Relaxed structures: Tl(0001) on Mo2N(100) (anti-anatase structure)

The metal film is strained to fit the substrate, and the learned potential PET-MAD placed it. DFT then relaxed the substrate's upper half and the film's two nearest planes, with the rest of the film rigid.

The interface (48 Mo, 24 N and 40 Tl atoms), relaxed in r2SCAN+rVV10:
112
Lattice="4.2477 7.9034 0 -8.4955 7.9034 0 0 0 28.9388" pbc="T T F"
N -2.124 2.104 5.5
N -4.247 7.781 5.5
N 0.001 7.781 5.5
N -6.372 10.008 5.5
N -2.124 10.008 5.5
N -4.247 15.684 5.5
Mo 0 1.969 5.732
Mo -2.123 4.14 5.71
Mo 2.125 4.14 5.71
Mo -4.247 5.746 5.711
Mo 0.001 5.746 5.711
Mo -6.37 7.918 5.732
Mo -2.123 7.918 5.732
Mo 2.125 7.918 5.732
Mo -4.248 9.873 5.732
Mo 0 9.873 5.732
Mo -2.123 12.043 5.71
Mo -4.247 13.65 5.711
Mo 0 0.11 7.729
Mo 0 3.841 7.729
N -2.124 3.952 7.729
N 2.124 3.952 7.729
N -4.248 5.928 7.729
N 0 5.927 7.729
Mo -6.372 6.038 7.729
Mo -2.124 6.038 7.729
Mo 2.124 6.038 7.729
Mo -4.248 8.014 7.729
Mo 0 8.014 7.729
Mo -6.372 9.769 7.729
Mo -2.124 9.769 7.729
Mo 2.124 9.769 7.729
Mo -4.248 11.745 7.729
Mo 0 11.745 7.729
N -2.124 11.855 7.729
N -4.248 13.831 7.729
N 0 0.042 9.88
Mo -0.003 2.157 9.869
Mo -2.124 4.033 9.93
Mo 2.118 4.026 9.927
Mo -4.244 5.843 9.928
Mo -0.006 5.833 9.93
Mo -6.367 7.718 9.871
Mo -2.126 7.733 9.87
Mo 2.119 7.727 9.884
N -4.251 7.941 9.894
N -0.008 7.938 9.886
N -6.371 9.831 9.882
N -2.115 9.849 9.885
N 2.129 9.839 9.895
Mo -4.242 10.053 9.888
Mo 0.003 10.055 9.871
Mo -2.114 11.955 9.934
Mo -4.244 13.747 9.931
Mo -0.007 0.075 11.912
Mo -0.011 3.874 11.944
Mo -6.359 6.04 11.95
Mo -2.131 5.958 11.919
Mo 2.117 6.029 11.935
Mo -0.01 8.033 11.946
Mo -6.371 9.784 11.917
Mo -2.111 9.773 11.945
Mo -4.237 11.73 11.944
Mo 0.013 11.827 11.927
N -2.124 3.852 12.007
N -4.239 6.039 12.001
N -0.008 5.958 12.011
Mo -4.221 8.136 11.969
Mo 2.1 9.666 11.964
N -6.37 11.845 12.041
N -2.105 11.855 12.012
N -4.252 13.819 12.037
Tl -0.217 1.781 14.277
Tl -2.1 7.727 14.295
Tl 0.088 10.049 14.299
Tl -5.95 8.179 14.357
Tl 1.683 7.387 14.514
Tl -3.585 10.425 14.559
Tl 2.014 4.023 14.912
Tl -1.356 4.683 14.911
Tl -4.672 5.223 14.89
Tl -3.787 13.814 14.864
Tl 2.673 9.092 17.191
Tl -3.274 7.444 17.327
Tl 0.089 6.699 17.421
Tl -6.688 8.274 17.44
Tl -0.831 9.864 17.35
Tl -4.245 10.604 17.648
Tl 0.805 3.489 17.808
Tl -2.62 4.248 17.776
Tl -1.755 12.969 17.772
Tl -5.102 13.831 17.788
Tl 0.067 1.687 20.433
Tl -0.783 4.849 20.433
Tl -4.181 5.639 20.433
Tl 1.766 7.22 20.433
Tl -1.632 8.01 20.433
Tl -5.031 8.8 20.433
Tl 0.916 10.381 20.433
Tl -2.482 11.171 20.433
Tl -5.88 11.962 20.433
Tl -3.332 14.333 20.433
Tl 0.633 3.531 23.191
Tl -2.765 4.322 23.191
Tl -0.217 6.693 23.191
Tl -3.615 7.483 23.191
Tl -7.013 8.273 23.191
Tl 2.332 9.064 23.191
Tl -1.066 9.854 23.191
Tl -4.464 10.644 23.191
Tl -1.916 13.015 23.191
Tl -5.314 13.806 23.191

The strained film alone (40 Tl atoms), relaxed in r2SCAN+rVV10:
40
Lattice="4.2477 7.9034 0 -8.4955 7.9034 0 0 0 28.9388" pbc="T T F"
Tl -0.161 1.726 14.813
Tl -1.903 8.053 14.798
Tl -5.269 8.81 14.761
Tl 0.677 10.395 14.83
Tl -4.457 5.642 14.944
Tl 1.509 7.241 14.861
Tl -2.733 11.208 14.857
Tl -6.129 11.982 14.946
Tl -3.586 14.377 14.903
Tl -1.059 4.884 14.985
Tl 0.698 3.485 17.709
Tl -2.716 4.262 17.721
Tl -0.106 6.681 17.711
Tl -3.489 7.452 17.671
Tl -6.884 8.256 17.662
Tl 2.455 9.034 17.663
Tl -0.97 9.818 17.654
Tl -4.382 10.581 17.669
Tl -1.86 12.965 17.713
Tl -5.223 13.768 17.721
Tl 0.067 1.687 20.433
Tl -0.783 4.849 20.433
Tl -4.181 5.639 20.433
Tl 1.766 7.22 20.433
Tl -1.632 8.01 20.433
Tl -5.031 8.8 20.433
Tl 0.916 10.381 20.433
Tl -2.482 11.171 20.433
Tl -5.88 11.962 20.433
Tl -3.332 14.333 20.433
Tl 0.633 3.531 23.191
Tl -2.765 4.322 23.191
Tl -0.217 6.693 23.191
Tl -3.615 7.483 23.191
Tl -7.013 8.273 23.191
Tl 2.332 9.064 23.191
Tl -1.066 9.854 23.191
Tl -4.464 10.644 23.191
Tl -1.916 13.015 23.191
Tl -5.314 13.806 23.191

The substrate's slab alone (48 Mo and 24 N atoms), relaxed in r2SCAN+rVV10:
72
Lattice="4.2477 7.9034 0 -8.4955 7.9034 0 0 0 28.9388" pbc="T T F"
N -2.124 2.104 5.5
N -4.247 7.781 5.5
N 0.001 7.781 5.5
N -6.372 10.008 5.5
N -2.124 10.008 5.5
N -4.247 15.684 5.5
Mo 0 1.969 5.732
Mo -2.123 4.14 5.71
Mo 2.125 4.14 5.71
Mo -4.247 5.746 5.711
Mo 0.001 5.746 5.711
Mo -6.37 7.918 5.732
Mo -2.123 7.918 5.732
Mo 2.125 7.918 5.732
Mo -4.248 9.873 5.732
Mo 0 9.873 5.732
Mo -2.123 12.043 5.71
Mo -4.247 13.65 5.711
Mo 0 0.11 7.729
Mo 0 3.841 7.729
N -2.124 3.952 7.729
N 2.124 3.952 7.729
N -4.248 5.928 7.729
N 0 5.927 7.729
Mo -6.372 6.038 7.729
Mo -2.124 6.038 7.729
Mo 2.124 6.038 7.729
Mo -4.248 8.014 7.729
Mo 0 8.014 7.729
Mo -6.372 9.769 7.729
Mo -2.124 9.769 7.729
Mo 2.124 9.769 7.729
Mo -4.248 11.745 7.729
Mo 0 11.745 7.729
N -2.124 11.855 7.729
N -4.248 13.831 7.729
Mo -6.382 7.7 9.849
Mo -2.134 7.7 9.849
Mo 2.114 7.7 9.849
N -0.02 0.021 9.885
Mo 0.01 2.174 9.852
Mo -2.126 4.043 9.921
Mo 2.122 4.043 9.921
Mo -4.246 5.832 9.92
Mo 0.002 5.832 9.92
N -4.268 7.924 9.885
N -0.02 7.924 9.885
N -6.351 9.853 9.882
N -2.103 9.853 9.882
N 2.144 9.853 9.882
Mo -4.237 10.078 9.852
Mo 0.01 10.078 9.852
Mo -2.126 11.947 9.921
Mo -4.246 13.736 9.92
Mo 0.005 0.207 11.887
Mo -4.246 3.963 11.903
Mo 0.001 3.963 11.903
Mo -2.125 5.925 11.902
Mo 2.122 5.925 11.902
Mo -4.243 8.11 11.887
Mo 0.005 8.11 11.887
Mo -6.377 9.69 11.881
Mo -2.13 9.69 11.881
Mo 2.118 9.69 11.881
Mo -4.246 11.867 11.903
Mo -2.125 13.829 11.902
N -2.118 3.825 12.131
N -4.254 6.067 12.125
N -0.006 6.067 12.125
N -6.366 11.728 12.131
N -2.118 11.728 12.131
N -4.254 13.971 12.125

The strained film alone (40 Tl atoms), relaxed in r2SCAN+rVV10:
40
Lattice="4.2477 7.9034 0 -8.4955 7.9034 0 0 0 28.9388" pbc="T T F"
Tl -0.072 1.263 14.257
Tl -0.921 4.425 14.257
Tl -4.319 5.215 14.257
Tl 1.627 6.796 14.257
Tl -1.771 7.586 14.257
Tl -5.169 8.376 14.257
Tl 0.778 9.957 14.257
Tl -2.62 10.747 14.257
Tl -6.019 11.538 14.257
Tl -3.47 13.909 14.257
Tl 0.686 3.108 17.095
Tl -2.712 3.898 17.095
Tl -0.163 6.27 17.095
Tl -3.561 7.06 17.095
Tl -6.96 7.85 17.095
Tl 2.385 8.641 17.095
Tl -1.013 9.431 17.095
Tl -4.411 10.221 17.095
Tl -1.862 12.592 17.095
Tl -5.261 13.382 17.095
Tl -0.052 1.231 19.852
Tl -0.902 4.392 19.852
Tl -4.3 5.183 19.852
Tl 1.647 6.763 19.852
Tl -1.751 7.553 19.852
Tl -5.15 8.344 19.852
Tl 0.797 9.925 19.852
Tl -2.601 10.715 19.852
Tl -5.999 11.505 19.852
Tl -3.451 13.876 19.852
Tl 0.514 3.075 22.61
Tl -2.884 3.865 22.61
Tl -0.336 6.236 22.61
Tl -3.734 7.027 22.61
Tl -7.132 7.817 22.61
Tl 2.213 8.607 22.61
Tl -1.185 9.398 22.61
Tl -4.583 10.188 22.61
Tl -2.035 12.559 22.61
Tl -5.433 13.349 22.61
